Relaxed structures from a DFT study of these cases:
- an O vacancy with 2 Al in place of 2 Hf beside it near the interface of amorphous HfO2 on amorphous In2O3
- an O vacancy near the interface of amorphous HfO2 on amorphous In2O3

They can include metastable forms and reference structures, such as a clean host or a free molecule. Learned potentials proposed many of the starting structures, and made any amorphous part.

A periodic cell (Al2Hf38In52O157), relaxed in r2SCAN:
249
Lattice="11 0 0 0 11 0 0 0 26.2338" pbc="T T T"
O 10.874 9.512 0.011
Hf 7.684 8.175 0.14
O 9.502 7.145 0.202
O 5.852 9.496 0.209
Hf 5.543 5.528 0.29
O 10.977 4.614 0.423
O 3.865 6.508 0.522
In 9.824 0.261 0.576
O 1.083 0.849 0.554
In 1.79 5.743 0.592
O 7.726 0.911 0.72
O 2.712 3.705 0.994
O 2.801 9.69 1.114
In 5.736 0.369 1.346
In 0.764 2.935 1.409
In 4.352 8.332 1.426
O 3.79 1.294 1.568
O 6.49 7.237 1.631
O 8.667 9.342 1.624
O 9.916 1.994 1.857
In 10.704 8.359 1.895
In 7.937 2.87 2.02
O 5.561 4.655 2.08
O 1.476 7.272 2.117
In 2.133 0.165 2.441
O 6.096 2.048 2.612
In 4.188 3.098 2.683
O 1.02 4.778 2.917
O 8.23 4.701 3.093
O 0.203 10.205 3.099
O 5.647 10.169 3.17
O 1.382 1.966 3.281
In 7.501 9.159 3.298
In 6.464 5.957 3.447
O 4.253 7.502 3.4
In 10.148 5.343 3.615
O 9.959 7.455 3.705
In 2.354 6.454 3.813
In 10.299 1.391 3.881
O 8.261 1.952 4.048
O 3.501 4.522 4.192
In 6.359 0.935 4.52
O 7.123 7.588 4.508
O 2.715 10.552 4.478
O 4.367 2.007 4.631
O 10.413 3.402 4.717
In 1.558 3.615 4.675
In 4.26 9.03 4.865
O 7.918 10.39 4.933
In 0.836 9.619 5.075
O 2.259 8.047 5.324
O 6.418 5.017 5.428
In 8.322 3.584 5.451
O 1.275 5.588 5.61
In 8.943 7.527 5.625
O 10.72 0.478 5.696
O 9.264 5.496 5.711
In 4.804 3.715 5.816
In 3.232 0.877 6.101
O 5.147 10.68 6.119
O 6.722 2.385 6.173
O 1.856 2.551 6.431
O 10.381 8.876 6.472
O 4.653 7.886 6.654
In 9.014 10.551 6.662
In 2.643 6.712 7.033
In 10.765 4.963 7.099
In 6.056 6.299 7.184
O 7.624 7.855 7.211
O 4.209 5.17 7.298
O 9.673 3.097 7.444
In 0.352 1.585 7.529
O 4.242 2.325 7.466
O 1.912 10.873 7.53
In 6.046 1.327 7.798
In 5.797 9.287 7.855
O 7.454 10.739 8.104
O 1.607 5.018 8.185
O 10.168 0.074 8.405
O 10.146 6.503 8.4
In 3.014 3.601 8.582
O 1.74 7.686 8.636
In 0.345 9.2 8.567
O 7.326 5.107 8.672
O 4.754 10.9 8.918
In 8.296 7.146 9.14
O 5.997 7.591 9.109
O 1.552 2.132 9.359
In 8.73 3.435 9.385
In 2.7 0.302 9.505
O 6.667 2.336 9.554
In 0.762 6.049 9.81
O 9.573 8.849 9.769
O 10.488 4.317 9.976
In 8.728 10.793 10.062
In 6.051 4.406 10.22
O 4.072 3.996 10.313
O 1.369 9.971 10.365
In 5.66 0.777 10.732
O 9.319 1.774 10.688
O 6.65 9.918 10.842
In 0.431 2.871 11.122
O 3.612 7.318 11.144
O 7.93 7.268 11.249
In 5.671 7.895 11.154
O 3.697 0.908 11.27
O 7.806 4.157 11.414
O 1.688 4.844 11.486
O 0.477 7.24 11.551
In 2.127 8.586 11.668
O 5.746 5.83 11.759
In 9.672 8.282 11.914
In 3.683 5.352 12.073
O 8.962 10.279 12.181
O 6.594 1.169 12.541
In 8.264 2.489 12.542
O 1.278 1.761 12.749
O 10.309 3.687 12.842
In 7.657 5.809 12.794
In 3.334 2.068 12.93
In 0.268 5.522 13.002
In 6.965 10.165 13.033
O 4.574 3.651 13.239
O 5.705 8.539 13.216
O 9.457 6.726 13.499
O 2.952 9.023 13.504
O 10.794 8.98 13.648
O 9.433 1.713 14.066
O 3.851 6.179 14.121
In 9.84 10.73 14.102
O 1.658 4.107 14.179
Hf 0.356 2.642 14.47
O 7.311 3.068 14.487
O 3.766 0.872 14.58
O 6.792 5.684 14.687
Hf 4.379 8.061 14.78
In 2.155 10.386 14.779
O 0.783 6.381 14.879
O 7.953 10.188 14.869
Hf 5.549 3.977 15
O 0.514 0.534 15.158
Hf 10.479 7.804 15.279
Al 8.565 2.439 15.611
O 9.934 3.676 15.648
Hf 2.487 5.457 15.557
O 1.113 8.853 15.846
O 3.587 3.802 15.985
O 5.976 8.087 15.965
O 3.716 9.703 16.143
Hf 4.784 0.618 16.323
O 9.148 6.471 16.342
O 5.74 2.407 16.435
O 3.269 7.169 16.404
O 9.191 0.944 16.488
O 1.058 2.454 16.522
Hf 7.066 6.639 16.539
O 9.595 9.19 16.69
Al 8.222 10.441 16.655
O 5.709 5.126 16.832
O 6.413 10.621 17.109
O 8.087 3.203 17.231
Hf 9.445 4.698 17.296
Hf 0.153 0.902 17.397
O 1.712 5.059 17.407
Hf 2.226 8.525 17.463
O 3.485 1.097 17.641
Hf 2.57 3.188 17.713
O 1.334 10.397 17.98
Hf 6.322 3.752 18.111
O 0.529 7.488 18.116
O 7.691 5.405 18.316
O 7.706 8.007 18.305
O 4.405 3.308 18.619
O 8.423 10.417 18.6
Hf 9.759 8.561 18.717
O 10.619 4.402 18.825
O 10.058 1.568 19.016
O 1.458 1.734 18.958
Hf 6.494 9.695 18.963
O 3.051 9.076 19.32
Hf 2.831 0.158 19.435
Hf 1.145 5.843 19.404
O 5.623 7.964 19.427
O 3.083 6.304 19.509
O 2.118 3.929 19.702
O 4.948 10.857 19.705
O 9.307 6.98 19.886
Hf 7.205 6.561 20.043
O 6.091 4.449 20.102
Hf 0.21 2.936 20.172
O 10.321 9.791 20.21
Hf 8.894 0.576 20.342
O 7.158 1.831 20.453
Hf 4.078 3.671 20.558
Hf 3.966 7.615 20.572
O 3.585 1.69 20.829
O 0.644 7.376 20.752
O 7.161 10.253 20.902
O 0.244 4.894 21.238
O 1.79 10.799 21.223
O 9.521 2.487 21.298
O 8.315 5.211 21.315
Hf 5.593 0.776 21.453
O 5.522 6.628 21.476
Hf 0.801 9.094 21.726
Hf 7.4 3.517 21.767
Hf 9.901 6.499 21.843
O 7.81 7.696 21.841
O 1.04 2.478 22.034
O 3.18 4.764 22.006
O 5.352 2.812 22.124
O 2.795 8.092 22.134
O 9.303 0.129 22.296
O 10.013 8.511 22.636
O 4.231 10.877 22.644
Hf 2.446 1.064 22.83
Hf 8.031 9.567 22.815
Hf 1.296 4.443 23.074
Hf 10.191 1.795 23.248
O 6.431 4.73 23.225
O 0.566 6.42 23.32
Hf 6.58 6.751 23.275
O 6.748 0.301 23.398
O 8.172 2.746 23.446
Hf 4.426 4.423 23.634
O 6.191 8.789 23.611
O 0.781 0.614 23.838
O 2.953 2.841 23.823
O 9.057 6.311 23.838
O 1.146 9.047 23.822
O 10.698 3.662 24.022
O 4.614 6.434 23.98
Hf 2.658 7.325 24.048
O 2.505 5.247 24.539
Hf 5.047 10.297 24.457
Hf 10.472 7.891 24.667
O 3.149 0.426 24.821
O 8.592 9.056 24.751
O 3.547 8.928 24.918
O 9.318 1.104 24.97
Hf 7.421 1.815 25.067
In 9.387 4.832 25.335
O 6.879 6.573 25.397
O 5.494 1.123 25.516
O 4.965 3.884 25.528
O 1.293 7.43 25.633
Hf 1.79 10.09 25.554
In 3.527 2.242 25.864
O 7.857 3.606 26.16

A periodic cell (Al2Hf38In52O157, charge +1, net moment 1 μB), relaxed in r2SCAN:
249
Lattice="11 0 0 0 11 0 0 0 26.2338" pbc="T T T"
O 10.87 9.515 0.008
O 9.502 7.15 0.22
Hf 7.695 8.172 0.194
O 5.837 9.487 0.228
Hf 5.596 5.51 0.339
O 10.997 4.601 0.429
O 3.902 6.481 0.499
In 9.825 0.268 0.604
O 1.072 0.851 0.565
In 1.812 5.729 0.575
O 7.728 0.907 0.724
O 2.724 3.711 0.994
O 2.797 9.697 1.109
In 5.734 0.364 1.374
In 0.773 2.935 1.429
In 4.324 8.312 1.416
O 3.784 1.297 1.585
O 6.508 7.194 1.629
O 8.671 9.346 1.65
O 9.913 2 1.884
In 10.725 8.349 1.905
In 7.935 2.881 2.045
O 5.568 4.631 2.116
O 1.512 7.268 2.086
In 2.134 0.166 2.457
O 6.103 2.036 2.631
In 4.189 3.085 2.712
O 1.027 4.774 2.927
O 8.251 4.735 3.034
O 0.212 10.194 3.088
O 5.645 10.168 3.192
O 1.383 1.967 3.294
In 7.501 9.177 3.325
O 4.253 7.5 3.386
In 6.493 5.939 3.468
In 10.15 5.328 3.625
O 10.011 7.449 3.724
In 2.353 6.447 3.808
In 10.294 1.412 3.906
O 8.257 1.991 4.083
O 3.508 4.514 4.205
In 6.358 0.942 4.548
O 7.148 7.583 4.504
O 2.71 10.549 4.481
O 4.367 1.997 4.649
In 1.572 3.614 4.689
O 10.428 3.406 4.756
In 4.252 9.023 4.857
O 7.921 10.417 4.936
In 0.828 9.606 5.066
O 2.255 8.041 5.314
O 6.43 4.994 5.437
In 8.327 3.562 5.534
O 1.284 5.588 5.612
In 8.962 7.517 5.628
O 10.72 0.468 5.697
O 9.254 5.485 5.705
In 4.808 3.699 5.838
In 3.225 0.864 6.109
O 5.137 10.662 6.129
O 6.709 2.367 6.218
O 1.855 2.551 6.452
O 10.384 8.874 6.475
O 4.647 7.865 6.635
In 9.009 10.543 6.67
In 2.641 6.708 7.035
In 10.768 4.946 7.075
In 6.051 6.286 7.18
O 7.626 7.844 7.194
O 4.202 5.154 7.302
In 0.344 1.573 7.533
O 4.23 2.295 7.484
O 9.654 3.089 7.454
O 1.905 10.866 7.532
In 6.028 1.301 7.84
In 5.788 9.275 7.833
O 7.446 10.717 8.104
O 1.587 5.003 8.184
O 10.154 0.073 8.405
O 10.135 6.468 8.381
In 2.98 3.576 8.565
O 1.728 7.672 8.643
In 0.35 9.204 8.551
O 7.317 5.074 8.666
O 4.753 10.863 8.953
In 8.299 7.135 9.113
O 5.993 7.575 9.072
O 1.522 2.12 9.37
In 8.714 3.411 9.403
In 2.704 0.309 9.5
O 6.651 2.289 9.598
In 0.732 6.016 9.802
O 9.584 8.83 9.754
O 10.451 4.306 10.021
In 8.722 10.769 10.056
In 6.024 4.364 10.192
O 4.04 3.982 10.289
O 1.345 9.995 10.343
O 9.31 1.75 10.711
In 5.658 0.73 10.795
O 6.684 9.896 10.845
In 0.388 2.831 11.14
O 3.605 7.317 11.096
In 5.666 7.883 11.101
O 7.928 7.267 11.212
O 3.686 0.931 11.27
O 7.768 4.094 11.417
O 1.658 4.795 11.502
O 0.485 7.208 11.535
In 2.107 8.573 11.584
O 5.734 5.82 11.697
In 9.688 8.255 11.894
In 3.662 5.35 11.999
O 8.99 10.254 12.171
O 6.612 1.078 12.618
In 8.248 2.452 12.579
In 7.666 5.785 12.706
O 1.23 1.714 12.788
In 3.276 2.104 12.907
O 10.264 3.648 12.878
In 0.242 5.496 13.008
O 5.659 8.528 13.148
In 7.024 10.07 13.058
O 4.552 3.657 13.195
O 2.924 9.103 13.405
O 9.453 6.698 13.452
O 10.833 8.947 13.624
O 3.727 6.199 14.021
O 9.382 1.661 14.126
In 9.877 10.704 14.065
O 1.597 4.085 14.199
Hf 0.296 2.625 14.509
O 7.288 3.012 14.54
O 3.76 0.927 14.565
O 6.741 5.648 14.559
Hf 4.268 8.069 14.632
In 2.151 10.466 14.69
O 0.749 6.371 14.912
O 8.12 9.861 14.873
Hf 5.527 3.934 14.951
O 0.486 0.528 15.195
Hf 10.501 7.836 15.294
Hf 2.472 5.437 15.529
Al 8.512 2.36 15.698
O 9.876 3.624 15.705
O 5.876 8.073 15.782
O 1.172 8.902 15.78
O 3.55 3.763 15.947
O 3.707 9.73 16.072
O 9.12 6.467 16.248
Hf 4.779 0.645 16.314
Hf 7.032 6.643 16.338
O 3.28 7.152 16.344
O 9.103 0.823 16.536
O 5.702 2.44 16.453
O 0.998 2.425 16.57
O 5.66 5.147 16.721
Al 8.233 10.176 16.684
O 9.825 9.181 16.877
O 6.425 10.767 17.129
O 8.049 3.226 17.305
Hf 9.39 4.745 17.282
O 7.475 8.513 17.326
Hf 0.073 0.851 17.421
O 1.76 5.042 17.409
Hf 2.327 8.58 17.354
O 3.442 1.063 17.633
Hf 2.558 3.15 17.689
O 0.701 7.449 18.038
Hf 6.271 3.839 18.056
O 1.177 10.302 18.134
O 7.595 5.589 18.231
O 4.4 3.315 18.612
O 8.501 10.3 18.738
O 10.599 4.496 18.798
Hf 10.203 8.713 18.9
O 10.013 1.629 19.012
O 1.439 1.712 18.99
Hf 6.531 9.784 18.958
O 3.209 9.133 19.183
Hf 1.23 5.85 19.329
O 5.858 7.965 19.351
Hf 2.837 0.188 19.456
O 3.151 6.349 19.548
O 2.128 3.931 19.671
O 8.976 7.392 19.718
O 4.992 10.901 19.735
Hf 0.198 2.988 20.145
O 6.112 4.484 20.093
Hf 7.14 6.468 20.149
Hf 8.917 0.605 20.404
O 10.458 10.032 20.387
O 7.185 1.855 20.524
O 0.422 7.559 20.535
Hf 4.034 7.733 20.503
Hf 4.088 3.676 20.552
O 3.602 1.711 20.836
O 7.163 10.279 20.965
O 0.277 4.995 21.17
O 8.44 5.201 21.206
O 9.55 2.528 21.325
O 1.899 10.775 21.261
Hf 5.621 0.806 21.498
O 5.492 6.71 21.453
Hf 7.449 3.538 21.782
Hf 9.873 6.599 21.822
Hf 0.841 9.142 21.794
O 1.064 2.53 22.002
O 3.191 4.762 21.981
O 7.822 7.618 21.952
O 2.759 8.096 22.019
O 5.374 2.853 22.132
O 9.242 0.204 22.381
O 9.996 8.579 22.649
O 4.248 10.929 22.681
Hf 2.469 1.115 22.837
Hf 8.018 9.604 22.85
Hf 1.299 4.504 23.004
O 6.442 4.824 23.137
O 0.649 6.547 23.149
Hf 10.211 1.843 23.276
Hf 6.49 6.835 23.343
O 6.757 0.348 23.473
O 8.176 2.815 23.483
Hf 4.431 4.444 23.616
O 6.144 8.863 23.578
O 0.789 0.642 23.806
O 2.998 2.863 23.822
O 1.157 9.08 23.844
O 9.216 6.309 23.853
O 4.556 6.482 23.916
O 10.73 3.724 23.993
Hf 2.624 7.349 24.005
O 2.486 5.274 24.492
Hf 5.028 10.336 24.502
Hf 10.46 7.912 24.681
O 3.141 0.464 24.842
O 8.556 9.048 24.774
O 3.526 8.947 24.902
O 9.352 1.184 25.014
Hf 7.427 1.83 25.09
In 9.408 4.824 25.359
O 6.88 6.587 25.385
O 4.997 3.92 25.498
O 5.489 1.154 25.564
O 1.264 7.38 25.595
Hf 1.79 10.13 25.577
In 3.558 2.276 25.877
O 7.837 3.644 26.184

A periodic cell (Al2Hf38In52O157, charge +2), relaxed in r2SCAN:
249
Lattice="11 0 0 0 11 0 0 0 26.2338" pbc="T T T"
O 10.875 9.522 0.022
O 9.51 7.142 0.217
Hf 7.703 8.175 0.207
O 5.84 9.477 0.257
O 0.031 4.612 0.437
Hf 5.691 5.48 0.361
O 3.975 6.445 0.471
In 9.821 0.28 0.621
O 1.068 0.852 0.589
In 1.859 5.728 0.552
O 7.724 0.94 0.74
O 2.744 3.719 1.001
O 2.804 9.706 1.123
In 5.739 0.359 1.403
In 0.786 2.946 1.445
In 4.298 8.285 1.389
O 3.792 1.302 1.599
O 6.583 7.133 1.617
O 8.685 9.363 1.647
O 9.921 2.016 1.899
In 10.76 8.351 1.916
In 7.939 2.883 2.08
O 5.593 4.611 2.139
O 1.564 7.265 2.064
In 2.147 0.173 2.478
O 6.111 2.027 2.657
In 4.203 3.082 2.733
O 1.038 4.772 2.937
O 8.255 4.72 3.091
O 0.237 10.183 3.094
O 5.666 10.169 3.218
O 1.392 1.972 3.306
In 7.534 9.191 3.333
O 4.295 7.486 3.365
In 6.488 5.948 3.487
In 10.166 5.331 3.635
O 10.029 7.452 3.718
In 2.378 6.438 3.798
In 10.309 1.425 3.923
O 8.272 1.982 4.099
O 3.522 4.521 4.213
O 7.16 7.596 4.501
O 2.733 10.545 4.488
In 6.367 0.939 4.566
O 4.369 2 4.662
In 1.591 3.614 4.7
O 10.444 3.414 4.787
In 4.282 9.021 4.84
O 7.937 10.418 4.95
In 0.852 9.6 5.072
O 2.281 8.033 5.291
O 6.427 5.004 5.446
In 8.319 3.581 5.515
O 1.295 5.593 5.605
In 8.968 7.523 5.628
O 10.737 0.458 5.697
O 9.254 5.495 5.7
In 4.814 3.699 5.852
In 3.238 0.855 6.12
O 5.159 10.671 6.139
O 6.715 2.381 6.218
O 1.869 2.539 6.455
O 10.4 8.866 6.475
O 4.655 7.871 6.623
In 9.025 10.537 6.674
In 10.775 4.933 7.043
In 2.652 6.701 7.02
In 6.048 6.292 7.179
O 7.626 7.849 7.193
O 4.205 5.155 7.314
In 0.349 1.569 7.524
O 4.24 2.294 7.49
O 9.669 3.086 7.466
O 1.906 10.842 7.529
In 6.038 1.295 7.827
In 5.789 9.272 7.839
O 7.455 10.713 8.114
O 1.584 4.971 8.166
O 10.166 0.068 8.403
O 10.133 6.438 8.371
In 0.359 9.189 8.537
In 2.982 3.559 8.573
O 1.737 7.653 8.631
O 7.326 5.069 8.655
O 4.744 10.867 8.939
In 8.297 7.116 9.094
O 5.982 7.564 9.071
O 1.519 2.096 9.368
In 8.731 3.422 9.394
In 2.693 0.279 9.499
O 6.668 2.279 9.585
O 9.571 8.824 9.717
In 0.741 5.994 9.768
In 8.711 10.773 10.024
O 10.447 4.314 10.088
In 6.03 4.349 10.164
O 4.059 3.933 10.292
O 1.337 9.96 10.348
O 9.32 1.743 10.703
In 5.629 0.747 10.769
O 6.621 9.883 10.84
In 0.369 2.764 11.12
O 3.605 7.28 11.129
In 5.655 7.869 11.106
O 7.919 7.258 11.197
O 3.659 0.882 11.283
O 7.772 4.083 11.402
O 1.699 4.748 11.472
O 0.475 7.171 11.501
In 2.102 8.537 11.585
O 5.737 5.797 11.684
In 9.683 8.251 11.824
In 3.683 5.307 12.007
O 8.949 10.244 12.128
O 6.584 1.103 12.587
In 8.238 2.44 12.562
In 7.66 5.768 12.676
O 1.192 1.645 12.778
In 3.236 2.072 12.904
O 10.266 3.614 12.891
In 0.259 5.433 12.899
In 6.973 10.091 13.008
O 4.545 3.6 13.188
O 5.661 8.506 13.187
O 9.458 6.675 13.408
O 2.871 8.996 13.448
O 10.794 8.929 13.556
In 9.858 10.692 14
O 9.36 1.647 14.121
O 3.833 6.107 14.088
O 1.633 4.018 14.175
Hf 0.301 2.59 14.499
O 7.288 3.034 14.528
O 6.739 5.649 14.535
O 3.676 0.885 14.57
Hf 4.291 8.017 14.678
In 2.057 10.397 14.653
O 0.809 6.34 14.759
O 8.031 10.038 14.836
Hf 5.508 3.917 14.932
Hf 10.452 7.66 15.135
O 0.431 0.504 15.2
Hf 2.476 5.389 15.506
Al 8.502 2.36 15.669
O 9.908 3.543 15.755
O 0.927 8.893 15.808
O 5.806 8.013 15.939
O 3.563 3.735 15.965
O 9.147 6.309 16.139
O 3.598 9.708 16.061
Hf 4.706 0.612 16.293
Hf 7.042 6.603 16.287
O 3.131 7.169 16.314
O 5.682 2.375 16.42
O 9.079 0.828 16.561
O 1.067 2.397 16.552
Al 8.078 10.328 16.615
O 5.662 5.115 16.705
O 9.493 8.822 16.864
O 8.027 8.5 17.031
O 6.358 10.68 17.162
O 8.02 3.198 17.294
Hf 9.384 4.697 17.302
Hf 2.202 8.604 17.314
Hf 0.032 0.92 17.445
O 1.755 5.027 17.396
O 3.412 1.001 17.66
Hf 2.567 3.15 17.695
Hf 6.261 3.826 18.05
O 0.652 7.426 18.065
O 0.808 10.204 18.096
O 7.606 5.597 18.207
O 4.416 3.251 18.624
O 8.522 10.321 18.73
O 10.615 4.496 18.811
O 1.44 1.692 19.016
O 9.998 1.69 19.037
Hf 10.231 8.748 18.986
O 3.109 9.216 19.124
Hf 6.544 9.86 19.051
O 5.947 8.011 19.2
Hf 1.232 5.861 19.327
Hf 2.879 0.254 19.545
O 3.145 6.413 19.525
O 2.151 3.941 19.669
O 8.974 7.416 19.753
O 4.991 10.858 19.859
O 6.102 4.511 20.079
Hf 7.156 6.491 20.134
Hf 0.211 3.013 20.176
Hf 8.933 0.642 20.447
Hf 4.023 7.826 20.434
O 7.184 1.877 20.544
O 0.412 7.612 20.538
O 10.431 10.067 20.476
Hf 4.111 3.69 20.559
O 3.623 1.729 20.875
O 7.207 10.315 21.004
O 0.289 5.022 21.17
O 8.45 5.225 21.19
O 1.888 10.816 21.294
O 9.558 2.558 21.356
O 5.499 6.842 21.372
Hf 5.66 0.839 21.611
Hf 7.46 3.574 21.793
Hf 9.873 6.628 21.837
Hf 0.852 9.17 21.828
O 1.077 2.562 22.024
O 3.202 4.773 21.973
O 7.838 7.641 21.98
O 2.784 8.151 21.975
O 5.388 2.882 22.162
O 9.235 0.256 22.432
O 10.008 8.606 22.681
O 4.236 10.958 22.725
Hf 2.462 1.145 22.886
Hf 8.053 9.627 22.888
Hf 1.31 4.536 23.008
O 6.425 4.896 23.075
O 0.705 6.6 23.113
Hf 10.21 1.89 23.32
Hf 6.447 6.899 23.324
O 6.745 0.409 23.479
O 8.163 2.877 23.511
Hf 4.433 4.477 23.62
O 6.161 8.925 23.587
O 0.777 0.685 23.845
O 3.01 2.892 23.84
O 4.527 6.532 23.834
O 9.287 6.324 23.862
O 1.181 9.121 23.857
O 10.741 3.774 24.004
Hf 2.625 7.384 23.985
O 2.505 5.302 24.493
Hf 5.022 10.355 24.539
Hf 10.477 7.935 24.7
O 8.576 9.08 24.801
O 3.137 0.49 24.877
O 3.535 8.963 24.92
O 9.342 1.255 25.055
Hf 7.414 1.898 25.129
O 6.877 6.622 25.342
In 9.428 4.872 25.4
O 5.049 3.922 25.474
O 5.496 1.161 25.592
O 1.281 7.391 25.591
Hf 1.792 10.153 25.612
In 3.586 2.3 25.896
O 7.813 3.723 26.224

A periodic cell (Al2Hf38In52O157, charge +2), relaxed in r2SCAN:
249
Lattice="11 0 0 0 11 0 0 0 26.2338" pbc="T T T"
O 10.872 9.505 -0.002
O 9.509 7.141 0.216
Hf 7.702 8.159 0.198
O 5.84 9.473 0.219
Hf 5.6 5.502 0.339
O 0.014 4.594 0.425
O 3.907 6.474 0.497
In 9.833 0.265 0.596
O 1.079 0.84 0.556
In 1.821 5.729 0.594
O 7.736 0.901 0.717
O 2.74 3.704 0.987
O 2.806 9.695 1.095
In 5.746 0.354 1.37
In 0.789 2.925 1.42
In 4.325 8.305 1.415
O 3.799 1.29 1.577
O 6.517 7.178 1.62
O 8.681 9.343 1.646
O 9.926 1.997 1.874
In 10.739 8.357 1.911
In 7.948 2.874 2.046
O 5.583 4.625 2.114
O 1.53 7.282 2.09
In 2.15 0.162 2.451
O 6.116 2.03 2.623
In 4.203 3.079 2.708
O 1.045 4.786 2.917
O 8.26 4.722 3.055
O 0.228 10.198 3.091
O 5.667 10.17 3.196
O 1.401 1.968 3.286
In 7.525 9.185 3.333
O 4.268 7.504 3.389
In 6.502 5.941 3.467
In 10.166 5.335 3.618
O 10.018 7.455 3.721
In 2.369 6.457 3.815
In 10.313 1.411 3.899
O 8.275 1.98 4.075
O 3.524 4.517 4.2
In 6.376 0.945 4.545
O 7.159 7.586 4.501
O 2.734 10.553 4.479
O 4.391 2.002 4.649
O 10.444 3.411 4.745
In 1.588 3.62 4.679
In 4.276 9.029 4.862
O 7.932 10.414 4.956
In 0.851 9.618 5.073
O 2.274 8.05 5.327
O 6.442 5.005 5.439
In 8.342 3.573 5.506
O 1.303 5.595 5.611
In 8.974 7.526 5.627
O 10.734 0.475 5.697
O 9.27 5.495 5.7
In 4.822 3.71 5.834
In 3.25 0.872 6.106
O 5.166 10.672 6.142
O 6.738 2.374 6.212
O 1.882 2.561 6.442
O 10.403 8.881 6.481
O 4.661 7.878 6.649
In 9.025 10.548 6.681
In 2.656 6.72 7.045
In 10.785 4.963 7.066
In 6.067 6.3 7.178
O 7.639 7.867 7.194
O 4.217 5.166 7.305
In 0.366 1.592 7.515
O 4.254 2.308 7.484
O 9.681 3.104 7.451
O 1.926 10.872 7.527
In 6.055 1.312 7.831
In 5.804 9.283 7.848
O 1.597 5.019 8.187
O 7.478 10.728 8.16
O 10.192 0.085 8.4
O 10.146 6.49 8.378
In 0.367 9.206 8.543
In 3.002 3.595 8.556
O 7.334 5.093 8.668
O 1.755 7.684 8.675
O 4.774 10.886 8.951
In 8.307 7.153 9.115
O 6.024 7.585 9.092
O 1.539 2.139 9.36
In 8.727 3.44 9.38
In 2.715 0.325 9.489
O 6.673 2.314 9.591
In 0.729 6.028 9.801
O 9.594 8.848 9.761
O 10.452 4.332 10.034
In 8.789 10.808 10.047
In 6.042 4.388 10.193
O 4.059 3.999 10.289
O 1.353 10.014 10.349
O 9.336 1.782 10.7
In 5.658 0.764 10.777
O 6.562 9.868 10.948
In 0.402 2.845 11.12
O 3.657 7.34 11.119
In 5.701 7.886 11.142
O 7.939 7.277 11.229
O 3.686 0.934 11.267
O 7.785 4.133 11.418
O 1.67 4.816 11.496
In 2.13 8.567 11.538
O 0.489 7.224 11.55
O 5.746 5.828 11.727
In 9.687 8.272 11.901
In 3.67 5.357 11.996
O 8.973 10.275 12.156
O 6.616 1.149 12.591
In 8.275 2.487 12.557
In 7.667 5.799 12.732
O 1.226 1.714 12.765
In 3.268 2.111 12.894
O 10.285 3.66 12.878
In 0.257 5.504 13.003
In 6.996 10.141 13.053
O 4.539 3.667 13.202
O 5.778 8.471 13.36
O 2.952 9.03 13.415
O 9.451 6.704 13.483
O 10.799 8.955 13.65
O 3.694 6.246 14.006
O 9.385 1.676 14.11
In 9.85 10.713 14.074
O 1.63 4.077 14.186
O 3.735 0.899 14.533
Hf 0.323 2.62 14.488
O 7.332 3.11 14.53
O 6.641 5.746 14.573
Hf 4.271 8.085 14.628
In 2.137 10.43 14.672
O 0.748 6.342 14.926
O 8.034 9.996 14.865
Hf 5.516 3.911 14.95
O 0.491 0.517 15.177
Hf 10.492 7.806 15.298
Hf 2.481 5.434 15.527
Al 8.536 2.368 15.669
O 9.912 3.608 15.704
O 1.181 8.867 15.778
O 3.558 3.758 15.944
O 3.726 9.703 16.027
Hf 4.759 0.633 16.289
O 9.12 6.401 16.266
O 5.715 2.406 16.402
Hf 7.063 6.496 16.384
O 3.367 7.141 16.35
O 5.859 8.137 16.444
O 9.138 0.833 16.522
O 1.033 2.419 16.55
O 5.664 5.059 16.745
Al 8.208 10.247 16.667
O 9.718 9.111 16.826
O 7.215 8.486 17.012
O 6.406 10.811 17.145
O 8.071 3.18 17.293
Hf 9.427 4.684 17.297
Hf 0.105 0.856 17.408
O 1.77 5.04 17.404
Hf 2.331 8.543 17.358
O 3.431 1.033 17.614
Hf 2.57 3.147 17.689
O 0.7 7.432 18.022
Hf 6.292 3.752 18.077
O 1.174 10.28 18.104
O 7.604 5.516 18.218
O 4.416 3.244 18.612
O 8.446 10.233 18.661
O 10.626 4.465 18.812
Hf 10.172 8.686 18.855
O 10.024 1.596 19.001
O 1.449 1.705 18.978
Hf 6.473 9.789 18.956
O 3.229 9.133 19.158
Hf 1.233 5.834 19.341
O 5.884 7.949 19.329
Hf 2.836 0.18 19.459
O 3.144 6.37 19.516
O 8.905 7.4 19.607
O 2.148 3.923 19.666
O 4.981 10.897 19.755
O 6.111 4.46 20.087
Hf 0.209 2.959 20.155
Hf 7.141 6.454 20.157
O 10.421 9.999 20.348
Hf 8.912 0.575 20.377
O 7.178 1.842 20.487
O 0.378 7.522 20.523
Hf 4.038 7.729 20.494
Hf 4.097 3.642 20.554
O 3.587 1.691 20.85
O 7.169 10.261 20.934
O 0.294 4.961 21.179
O 8.464 5.174 21.176
O 1.873 10.755 21.243
O 9.546 2.496 21.307
O 5.491 6.714 21.44
Hf 5.635 0.791 21.526
Hf 7.46 3.517 21.764
Hf 0.824 9.116 21.776
Hf 9.886 6.551 21.855
O 7.838 7.579 21.935
O 1.064 2.501 22
O 3.205 4.745 21.968
O 2.739 8.072 21.99
O 5.385 2.826 22.133
O 9.243 0.181 22.353
O 9.996 8.553 22.644
O 4.239 10.898 22.67
Hf 2.47 1.09 22.835
Hf 8.025 9.58 22.834
Hf 1.316 4.468 23.013
O 6.448 4.817 23.103
O 0.651 6.516 23.152
Hf 10.208 1.818 23.268
Hf 6.492 6.824 23.345
O 6.75 0.334 23.435
O 8.176 2.795 23.468
O 6.148 8.852 23.548
Hf 4.439 4.433 23.611
O 0.787 0.621 23.806
O 2.993 2.851 23.81
O 1.157 9.062 23.826
O 9.221 6.284 23.856
O 4.561 6.471 23.903
O 10.732 3.699 23.987
Hf 2.622 7.333 23.995
O 2.503 5.259 24.484
Hf 5.03 10.315 24.495
Hf 10.464 7.904 24.686
O 3.148 0.453 24.834
O 8.55 9.026 24.759
O 3.526 8.934 24.884
O 9.345 1.157 24.997
Hf 7.429 1.83 25.091
In 9.425 4.808 25.363
O 6.882 6.578 25.377
O 5.499 1.135 25.547
O 5.016 3.905 25.486
O 1.272 7.367 25.59
Hf 1.792 10.12 25.566
In 3.569 2.265 25.871
O 7.853 3.631 26.179
